Relaxed structures from a DFT study of a stack of SiO2 on Si0.75Ge0.25(001) strained to Si

They can include metastable forms and reference structures, such as a clean host or a free molecule. Learned potentials proposed many of the starting structures, and made any amorphous part.

A periodic cell (Ge20H6O69Si113), relaxed in r2SCAN:
208
Lattice="10.8886 0 0 0 10.8886 0 0.5327 0.1803 30.2467" pbc="T T T"
O 8.333 2.711 0.246
O 2.82 8.199 0.151
Si 4.409 4.118 0.634
Si 1.662 7.104 0.593
Si 3.941 9.321 0.627
Si 1.288 1.283 0.708
Si 9.149 9.106 0.744
Si 7.255 1.568 0.759
Si 9.448 3.781 0.833
Si 7.458 7.381 0.757
Si 2.818 5.418 1.843
Si 5.586 8.206 1.939
Si 2.832 0.043 1.968
Si 8.327 5.527 1.964
Si 0.101 8.205 1.964
Si 5.688 2.772 2.051
Si 8.296 10.852 2.092
Si 0.052 2.611 2.175
Si 4.22 1.407 3.322
Si 1.507 4.074 3.316
Si 4.209 6.778 3.256
Si 1.475 9.556 3.34
Si 7.005 4.153 3.395
Si 9.706 6.808 3.373
Si 6.857 9.554 3.405
Si 9.618 1.28 3.516
Si 2.881 2.763 4.707
Ge 5.538 5.449 4.74
Si 2.875 8.175 4.65
Si 8.302 8.19 4.707
Si 8.316 2.759 4.777
Ge 0.145 5.413 4.757
Ge 0.129 10.823 4.838
Ge 5.513 10.914 4.786
Ge 1.524 1.398 6.148
Ge 1.541 6.837 6.127
Ge 6.949 6.843 6.142
Si 4.158 9.503 6.137
Ge 6.935 1.413 6.173
Si 4.195 4.081 6.154
Si 9.667 4.062 6.177
Si 9.614 9.48 6.188
Si 5.552 2.76 7.548
Si 2.873 5.449 7.538
Si 8.307 5.432 7.519
Si 5.547 8.196 7.525
Si 11.008 8.156 7.529
Si 2.848 10.876 7.529
Si 8.296 10.889 7.544
Si 11.019 2.728 7.555
Si 4.188 1.383 8.869
Si 9.642 1.372 8.915
Si 1.517 4.072 8.892
Si 6.953 4.086 8.898
Si 4.208 6.833 8.908
Si 9.655 6.793 8.88
Si 1.481 9.517 8.886
Si 6.919 9.538 8.892
Si 8.298 8.165 10.218
Si 2.885 2.741 10.269
Si 8.302 2.748 10.291
Ge 5.576 5.441 10.29
Ge 11.006 5.405 10.27
Si 2.853 8.202 10.274
Ge 5.527 10.912 10.269
Ge 10.998 10.862 10.295
Si 9.598 9.475 11.645
Ge 1.536 1.374 11.68
Ge 6.893 1.418 11.703
Si 4.221 4.07 11.694
Si 9.658 4.066 11.705
Ge 1.516 6.794 11.673
Ge 6.979 6.834 11.696
Si 4.168 9.569 11.683
Si 11.041 2.72 13.049
Si 10.938 8.105 13.008
Si 5.558 8.238 12.998
Si 8.225 10.825 12.987
Si 2.913 5.434 13.069
Si 8.337 5.433 13.097
Si 2.86 10.906 13.135
Si 5.538 2.784 13.162
Si 9.607 1.29 14.252
Si 1.42 9.433 14.316
Si 1.556 4.059 14.41
Si 4.269 6.888 14.373
Si 6.881 9.53 14.43
Si 6.978 4.137 14.505
Si 9.648 6.802 14.5
Si 4.185 1.421 14.562
Si 10.898 10.753 15.588
Si 8.375 2.653 15.703
Si 2.806 8.161 15.701
Ge 11.092 5.413 15.819
Ge 5.77 5.742 15.845
Si 8.272 8.221 15.806
Si 3.026 2.975 15.947
Ge 5.58 10.92 15.908
O 1.073 0.892 16.298
Si 10.077 3.62 16.984
Si 4.209 4.604 17.085
Si 1.816 6.578 17.124
Si 3.957 9.615 17.097
Si 9.419 9.759 17.098
Si 7.3 1.165 17.155
Si 0.81 2.008 17.445
O 2.318 2.626 17.448
Ge 6.939 7.184 17.503
O 3.029 5.609 17.653
O 8.37 10.908 17.654
H 3.026 10.54 17.801
H 9.647 3.987 18.344
O 5.018 3.982 18.354
O 1.107 7.221 18.44
O 9.995 8.973 18.421
O 6.804 2.015 18.458
Si 5.341 8.571 18.615
O 11.202 1.21 18.764
Si 6.321 3.414 19.113
O 7.549 4.482 19.151
O 9.593 6.424 19.192
Si 10.634 7.679 19.172
Si 8.011 6.035 19.382
O 5.937 9.865 19.458
O 4.76 7.54 19.764
Si 10.921 1.247 20.352
O 5.849 3.126 20.616
O 9.332 1.192 20.718
O 11.044 8.146 20.666
O 0.672 2.62 20.885
O 4.647 0.806 21.015
O 7.748 6.34 20.97
Si 5.639 10.424 20.955
O 0.702 10.789 20.975
O 3.259 2.99 21.238
Si 4.565 7.682 21.372
Si 4.715 2.36 21.468
O 1.588 4.984 21.626
Si 10.933 9.45 21.616
O 7.038 10.911 21.576
O 3.039 7.283 21.725
Si 8.595 0.268 21.842
Si 1.78 3.364 21.786
O 4.933 9.212 21.78
O 9.352 9.725 21.865
O 5.522 6.685 22.199
Si 7.019 6.123 22.408
Si 2.329 6.087 22.55
O 6.994 4.563 22.867
O 5.208 2.543 23.003
O 0.785 9.176 23.016
O 8.742 0.982 23.276
O 1.514 2.839 23.288
O 3.472 5.258 23.343
O 7.708 6.979 23.599
O 1.338 6.702 23.661
Si 6.207 3.515 23.833
H 1.969 3.245 24.034
Si 0.665 8.072 24.187
O 10.019 7.757 24.494
Si 8.092 1.218 24.728
O 7.208 2.574 24.682
O 5.345 4.382 24.895
Si 3.92 5.132 24.881
Si 8.581 7.229 24.938
O 7.188 10.81 25.14
O 2.751 4.213 25.54
O 1.365 8.622 25.516
O 4.037 6.587 25.56
O 8.721 5.822 25.746
O 9.32 1.443 25.755
O 7.953 8.374 25.906
O 5.435 8.841 25.945
Si 6.881 9.567 26.147
H 2.825 10.611 26.082
O 0.757 2.702 26.385
Si 4.54 7.675 26.651
Si 2.144 9.45 26.664
Si 2.033 3.58 26.842
Si 10.155 2.247 26.873
O 9.355 3.621 27.217
Si 8.967 5.2 27.222
O 3.25 8.418 27.292
O 3.113 2.631 27.576
O 6.925 10.198 27.646
O 5.283 4.169 27.651
O 1.628 4.801 27.809
O 5.401 6.85 27.759
O 1.089 9.973 27.778
O 10.179 6.044 27.923
O 5.37 1.462 27.967
O 10.352 1.207 28.108
O 7.601 5.372 28.06
Si 4.566 2.834 28.249
Si 6.018 5.46 28.329
Si 6.154 0.248 28.716
Si 0.579 5.548 28.782
Si 11.023 10.782 28.801
O 9.914 9.761 29.412
O 1.38 6.752 29.505
O 5.104 10.21 29.533
H 7.709 7.33 29.568
O 7.223 0.95 29.697
O 4.421 3.128 29.838
O 10.919 4.471 29.847
O 5.762 5.379 29.935
H 2.345 2.413 29.971
O 0.964 0.351 30.106

A periodic cell (Ge20H6O69Si113), relaxed in HSE06:
208
Lattice="10.8886 0 0 0 10.8886 0 0.5327 0.1803 30.2467" pbc="T T T"
O 2.829 8.192 0.178
O 8.33 2.713 0.275
Si 4.418 4.125 0.643
Si 1.672 7.096 0.613
Si 3.947 9.315 0.65
Si 1.293 1.272 0.721
Si 7.255 1.566 0.776
Si 7.47 7.379 0.786
Si 9.16 9.108 0.763
Si 9.448 3.779 0.857
Si 2.831 5.419 1.862
Si 2.828 0.029 1.986
Si 8.33 5.523 1.989
Si 0.107 8.199 1.978
Si 5.594 8.202 1.957
Si 5.686 2.769 2.06
Si 8.299 10.851 2.105
Si 0.058 2.603 2.185
Si 4.218 1.403 3.329
Si 1.514 4.068 3.321
Si 4.215 6.778 3.272
Si 7.004 4.148 3.406
Si 9.709 6.807 3.386
Si 1.477 9.546 3.356
Si 6.862 9.551 3.415
Si 9.62 1.278 3.526
Si 2.884 2.76 4.714
Si 2.88 8.171 4.662
Si 8.306 8.188 4.714
Si 8.318 2.756 4.782
Ge 0.151 5.408 4.762
Ge 5.54 5.445 4.751
Ge 0.129 10.818 4.846
Ge 5.514 10.912 4.791
Ge 1.544 6.832 6.134
Ge 6.952 6.84 6.148
Si 4.161 9.5 6.143
Ge 1.526 1.396 6.152
Ge 6.936 1.41 6.177
Si 4.195 4.077 6.16
Si 9.669 4.058 6.18
Si 9.614 9.476 6.195
Si 5.553 2.757 7.549
Si 2.876 5.444 7.543
Si 8.311 5.428 7.519
Si 5.548 8.195 7.527
Si 11.008 8.152 7.53
Si 2.85 10.872 7.531
Si 8.297 10.885 7.546
Si 11.019 2.725 7.557
Si 4.189 1.381 8.867
Si 9.64 1.371 8.912
Si 1.518 4.068 8.891
Si 6.955 4.083 8.895
Si 4.208 6.832 8.906
Si 9.655 6.791 8.877
Si 1.482 9.513 8.882
Si 6.92 9.535 8.891
Si 8.299 8.161 10.211
Si 2.886 2.738 10.263
Si 8.302 2.745 10.286
Ge 5.577 5.438 10.283
Ge 11.007 5.404 10.266
Si 2.852 8.2 10.269
Ge 5.528 10.91 10.265
Ge 10.998 10.859 10.287
Si 9.597 9.472 11.636
Ge 1.536 1.37 11.67
Ge 6.893 1.417 11.701
Si 4.22 4.067 11.683
Si 9.655 4.064 11.695
Ge 1.515 6.794 11.671
Ge 6.978 6.833 11.689
Si 4.163 9.568 11.674
Si 11.038 2.719 13.033
Si 10.935 8.109 13.001
Si 5.552 8.236 12.985
Si 8.227 10.818 12.977
Si 2.916 5.43 13.058
Si 8.335 5.43 13.085
Si 2.859 10.903 13.126
Si 5.532 2.784 13.154
Si 9.611 1.288 14.234
Si 1.42 9.435 14.309
Si 1.553 4.055 14.389
Si 4.267 6.887 14.359
Si 6.874 9.525 14.414
Si 6.973 4.137 14.488
Si 9.64 6.803 14.483
Si 4.179 1.42 14.55
Si 10.892 10.753 15.575
Si 8.372 2.649 15.672
Si 2.806 8.158 15.688
Ge 11.09 5.413 15.788
Ge 5.769 5.744 15.83
Si 8.255 8.212 15.789
Si 3.013 2.972 15.93
Ge 5.576 10.915 15.89
O 1.055 0.876 16.317
Si 10.068 3.623 16.947
Si 7.298 1.166 17.128
Si 4.2 4.601 17.062
Si 1.81 6.572 17.102
Si 3.958 9.609 17.084
Si 9.404 9.752 17.067
Si 0.797 2.016 17.436
O 2.303 2.629 17.424
Ge 6.931 7.18 17.499
O 3.022 5.604 17.627
O 8.365 10.907 17.621
H 3.025 10.536 17.78
O 5.019 3.981 18.324
H 9.623 4.007 18.298
O 6.806 2.026 18.423
O 1.092 7.211 18.412
O 9.986 8.96 18.379
Si 5.334 8.572 18.614
O 11.186 1.259 18.774
Si 6.315 3.413 19.091
O 7.54 4.481 19.145
Si 10.627 7.681 19.146
O 9.586 6.428 19.189
Si 8.009 6.03 19.381
O 5.923 9.866 19.453
O 4.758 7.547 19.767
Si 10.913 1.271 20.36
O 5.83 3.117 20.586
O 11.045 8.169 20.627
O 9.327 1.212 20.735
O 0.663 2.633 20.91
Si 5.634 10.426 20.949
O 4.64 0.803 21.01
O 7.751 6.326 20.969
O 0.693 10.806 20.959
O 3.25 2.986 21.242
Si 4.572 7.688 21.374
Si 4.707 2.358 21.454
O 1.594 4.987 21.647
Si 10.928 9.462 21.587
O 7.035 10.912 21.56
O 3.052 7.28 21.729
Si 8.589 0.268 21.837
Si 1.78 3.369 21.802
O 4.933 9.218 21.779
O 9.347 9.729 21.833
O 5.541 6.706 22.202
Si 7.03 6.125 22.41
Si 2.334 6.097 22.561
O 6.98 4.57 22.872
O 5.211 2.543 22.982
O 0.771 9.183 22.988
O 8.732 0.951 23.284
O 1.524 2.841 23.302
O 3.471 5.273 23.362
O 7.737 6.968 23.599
O 1.339 6.726 23.657
Si 6.199 3.509 23.825
H 1.965 3.254 24.048
Si 0.667 8.098 24.174
O 10.029 7.782 24.507
Si 8.087 1.216 24.731
O 7.204 2.567 24.663
O 5.328 4.354 24.896
Si 3.919 5.127 24.894
Si 8.595 7.239 24.942
O 7.184 10.819 25.168
O 1.381 8.67 25.484
O 2.74 4.224 25.554
O 4.06 6.576 25.574
O 9.319 1.462 25.746
O 8.748 5.842 25.76
O 7.95 8.383 25.899
O 5.438 8.838 25.969
H 2.844 10.631 26.119
Si 6.879 9.57 26.163
O 0.761 2.699 26.402
Si 4.541 7.67 26.665
Si 2.147 9.461 26.663
Si 10.155 2.249 26.873
Si 2.033 3.581 26.856
O 9.363 3.627 27.218
Si 8.979 5.207 27.23
O 3.239 8.409 27.282
O 3.123 2.643 27.582
O 5.305 4.162 27.665
O 6.917 10.198 27.663
O 1.621 4.79 27.831
O 5.392 6.843 27.778
O 1.079 9.964 27.772
O 10.186 6.039 27.947
O 5.365 1.46 28
O 10.341 1.193 28.094
O 7.606 5.385 28.055
Si 4.572 2.84 28.264
Si 6.027 5.46 28.339
Si 6.154 0.247 28.739
Si 0.582 5.54 28.806
Si 11.022 10.78 28.797
O 9.927 9.762 29.433
O 1.392 6.734 29.531
H 7.725 7.319 29.599
O 5.114 10.209 29.564
O 7.224 0.95 29.715
O 4.413 3.15 29.846
O 10.915 4.474 29.873
O 5.78 5.375 29.944
H 2.384 2.405 30.009
O 0.974 0.366 30.087
